Relaxed structures from a DFT study of rutile TiO2; (101) film strained 25% of the way to the lattice of RhO2

They can include metastable forms, forms that only their symmetry keeps from distorting, and reference structures, such as a clean host or a free molecule. Many lattices were held, and may come from another functional. Learned potentials proposed many of the starting structures, and made any amorphous part.

A crystal, started in the rutile structure (TiO2), relaxed in r2SCAN+rVV10 while clamped as a (101) film:
{"group": "P2_1/c", "cell": {"a": 2.954, "b": 4.556, "c": 5.446, "beta": 122.6}, "sites": [["O", "4e", 0.3066, 0.1976, 0.306], ["Ti", "2c", 0, 0, 0.5]]}
